Relaxed structures from a DFT study of these cases:
- a Ga dangling bond (backed by two As and one O) with Si in place of the Ga near the interface of Al2O3 on cation-terminated In0.5Ga0.5As(001)
- a Ga dangling bond (backed by two As and one O) near the interface of Al2O3 on cation-terminated In0.5Ga0.5As(001)

They can include metastable forms and reference structures, such as a clean host or a free molecule. Learned potentials proposed many of the starting structures, and made any amorphous part.

A periodic cell (Al58As48Ga27HIn28O98Si, charge -2), relaxed in HSE06:
261
Lattice="11.849 0 0 0 11.7451 0 0.4268 0.5867 31.418" pbc="T T T"
In 6.505 5.659 0.025
In 0.51 0.124 0.085
Ga 9.082 3.148 0.063
O 7.859 10.599 0.125
Ga 2.674 3.327 0.244
In 11.423 6.62 0.271
In 6.141 0.075 0.466
Ga 2.925 9.183 0.841
Ga 8.964 9.285 0.834
As 4.404 4.746 1.525
As 10.264 4.714 1.645
As 7.659 1.827 1.652
As 7.534 7.478 1.749
As 1.7 1.69 1.837
As 1.552 7.486 1.818
As 10.559 10.783 1.867
As 4.441 10.633 2.011
In 0.057 3.235 3.127
In 5.949 3.281 3.091
Ga 9.041 0.379 3.22
Ga 3.115 6.098 3.188
Ga 8.902 6.086 3.241
In 6.017 8.975 3.3
In 0.094 9.131 3.318
Ga 3.028 0.356 3.405
As 1.704 4.646 4.628
As 7.655 10.555 4.62
As 4.489 1.807 4.718
As 10.335 1.844 4.712
As 7.54 4.646 4.694
As 4.357 7.594 4.731
As 10.319 7.582 4.669
As 1.698 10.557 4.793
In 6.06 0.254 6.145
In 0.114 6.135 6.121
Ga 8.978 9.086 6.14
In 11.91 0.32 6.183
Ga 3.06 3.226 6.166
Ga 8.948 3.24 6.19
In 5.997 6.145 6.19
Ga 3.045 9.083 6.235
As 7.612 1.742 7.634
As 1.691 1.765 7.631
As 4.41 4.674 7.647
As 10.356 4.694 7.613
As 1.664 7.601 7.639
As 7.601 7.643 7.619
As 4.449 10.555 7.63
As 10.33 10.551 7.616
Ga 3.058 0.271 9.094
Ga 8.981 0.279 9.11
In 6.022 3.211 9.125
In 11.938 3.226 9.123
Ga 3.04 6.137 9.109
Ga 8.991 6.17 9.083
In 6.011 9.087 9.142
In 11.907 9.074 9.11
As 7.632 4.71 10.546
As 1.663 10.551 10.533
As 4.43 1.724 10.557
As 10.353 1.74 10.57
As 1.672 4.707 10.582
As 4.415 7.578 10.564
As 10.347 7.59 10.586
As 7.617 10.565 10.573
Ga 3.057 3.205 12.008
Ga 9.011 3.259 12.037
Ga 2.989 9.028 11.993
Ga 8.966 9.072 12.042
In 6.055 0.309 12.073
In 11.934 0.256 12.065
In 6.035 6.142 12.076
In 11.94 6.146 12.129
As 4.386 10.505 13.359
As 1.673 1.78 13.462
As 7.638 1.838 13.499
As 4.447 4.621 13.477
As 7.616 7.624 13.532
As 10.338 10.507 13.496
As 10.372 4.646 13.583
As 1.668 7.64 13.579
Ga 3.065 11.993 14.8
Ga 9.009 0.315 14.907
Ga 3.038 6.028 14.947
In 5.925 9.104 14.917
In 6.022 3.232 15.071
In 12.011 3.204 15.117
Ga 9.012 6.167 15.05
In 11.828 9.034 15.115
As 4.519 1.49 16.336
As 1.689 10.637 16.29
As 7.406 10.791 16.266
As 4.464 7.487 16.355
As 10.355 1.623 16.538
As 7.761 4.547 16.553
As 1.732 4.739 16.575
As 10.362 7.516 16.654
Ga 8.716 9.125 17.407
Ga 3.056 2.933 17.607
Ga 2.884 8.894 17.597
In 6.436 6.447 17.744
In 0.457 0.451 17.994
In 11.146 4.953 18.098
O 1.421 7.923 18.055
Si 8.923 2.785 18.254
In 6.06 12.076 18.253
O 7.35 8.19 18.377
O 1.639 2.09 18.616
O 7.946 1.544 18.906
O 4.35 3.312 18.948
O 3.503 9.829 18.97
O 8.797 10.149 19.07
O 3.514 6.033 19.486
O 4.383 0.706 19.614
Al 0.849 8.177 19.614
O 0.772 4.567 19.833
Al 4.666 4.817 19.758
O 6.173 5.786 19.768
Al 7.322 9.309 19.756
O 6.008 10.452 19.833
O 11.295 9.187 19.865
O 11.698 11.647 19.926
Al 1.227 2.919 20.111
Al 10.186 10.604 20.092
Al 4.227 10.771 20.161
Al 4.429 2.234 20.559
O 11.821 7.011 20.685
Al 8.081 1.473 20.769
O 11.526 2.435 20.843
O 2.214 8.288 20.82
O 6.349 2.193 20.888
Al 3.186 6.854 20.921
O 9.632 0.49 21.077
O 2.679 2.908 21.121
Al 0.557 5.503 21.25
O 7.245 8.198 21.193
Al 6.258 6.698 21.308
O 4.841 4.019 21.364
Al 11.495 0.756 21.542
O 8.642 3.101 21.495
Al 10.921 8.398 21.468
O 9.521 9.655 21.508
O 3.255 10.605 21.774
Al 10.373 3.267 21.942
Al 6.759 3.695 21.881
O 4.621 6.976 21.95
O 2.236 5.685 21.969
O 7.433 11.963 21.968
O 4.372 1.176 22.181
O 11.006 4.918 22.208
O 6.994 5.449 22.345
Al 2.161 9.249 22.323
O 1.289 0.913 22.374
Al 3.146 4.095 22.412
O 9.84 7.424 22.527
Al 8.436 8.593 22.547
O 0.345 9.095 22.537
Al 6.048 1.104 22.601
Al 9.053 11.455 22.777
Al 2.92 12.088 22.805
O 10.925 11.468 23.009
O 11.068 2.416 23.32
O 6.599 2.711 23.339
Al 10.324 6.021 23.454
O 2.88 8.112 23.541
O 1.657 3.768 23.584
O 4.211 4.787 23.665
Al 3.827 6.585 23.712
O 8.552 9.984 23.728
Al 1.067 2.078 23.756
Al 11.881 10.281 23.825
O 8.931 1.148 23.949
O 7.575 7.709 23.886
Al 7.352 5.985 24.017
O 1.849 10.371 24.032
O 2.84 1.306 24.34
O 9.004 5.195 24.251
O 6.234 0.49 24.386
O 11.777 6.375 24.423
Al 7.426 1.778 24.554
Al 1.216 5.117 24.699
O 5.238 6.824 24.746
Al 10.362 1.719 24.909
Al 2.432 8.985 25.01
Al 8.186 8.962 25.134
O 12.14 1.465 25.228
Al 5.054 4.77 25.23
O 6.827 4.84 25.247
O 2.656 5.95 25.224
O 11.063 9.601 25.232
O 6.371 9.587 25.43
O 9.498 7.613 25.566
Al 8.561 4.168 25.725
Al 11.425 7.799 25.678
O 10.263 3.386 25.828
Al 3.731 1.526 25.856
Al 5.411 8.184 25.874
Al 6.123 11.278 25.867
O 7.871 2.539 26.023
O 4.625 3.116 25.955
O 1.279 8.338 26.156
O 3.742 8.796 26.16
O 9.792 0.54 26.31
O 1.057 4.338 26.296
O 4.629 11.889 26.547
O 8.625 9.74 26.709
Al 10.32 10.541 26.686
Al 0.787 1.079 26.828
O 4.539 5.424 26.913
Al 2.637 5.148 26.988
O 11.165 6.609 27.045
O 2.435 1.53 27.111
Al 11.462 3.691 27.097
Al 9.401 6.693 27.057
O 6.589 7.516 27.08
O 12.135 11.212 27.062
O 6.992 12.087 27.235
O 8.724 5.097 27.255
Al 8.491 1.341 27.377
Al 2.628 8.143 27.539
Al 4.86 3.726 27.714
O 11.602 2.094 27.88
O 1.947 6.503 27.953
Al 7.66 8.881 28.037
Al 5.605 6.386 28.119
O 3.11 3.86 28.198
O 10.861 9.485 28.204
Al 5.448 12.19 28.35
Al 12.143 6.246 28.431
O 4.187 7.632 28.373
O 4.933 2.163 28.466
O 8.709 2.731 28.515
O 6.255 4.679 28.474
O 8.886 7.503 28.473
O 6.108 9.743 28.473
Al 0.411 10.432 28.598
Al 3.105 2.006 28.744
Al 7.988 4.282 28.715
O 11.787 4.533 28.683
O 2.006 9.567 28.657
O 9.271 12.133 28.867
O 3.748 11.951 29.138
Al 10.67 1.378 29.245
Al 10.023 8.513 29.449
Al 5.214 8.602 29.419
O 8.49 9.562 29.5
O 11.479 7.223 29.671
Al 3.062 10.516 29.74
O 11.82 11.767 29.728
O 6.17 7.14 29.755
Al 8.084 11.21 29.775
O 6.532 12.086 29.84
O 1.741 2.155 29.909
Al 0.661 3.56 30.012
O 8.309 4.79 30.437
O 10.906 2.697 30.542
O 4.197 9.411 30.571
H 4.14 3.267 30.686
O 1.506 4.662 31.071
O 10.452 8.808 31.18
O 2.173 10.805 31.227
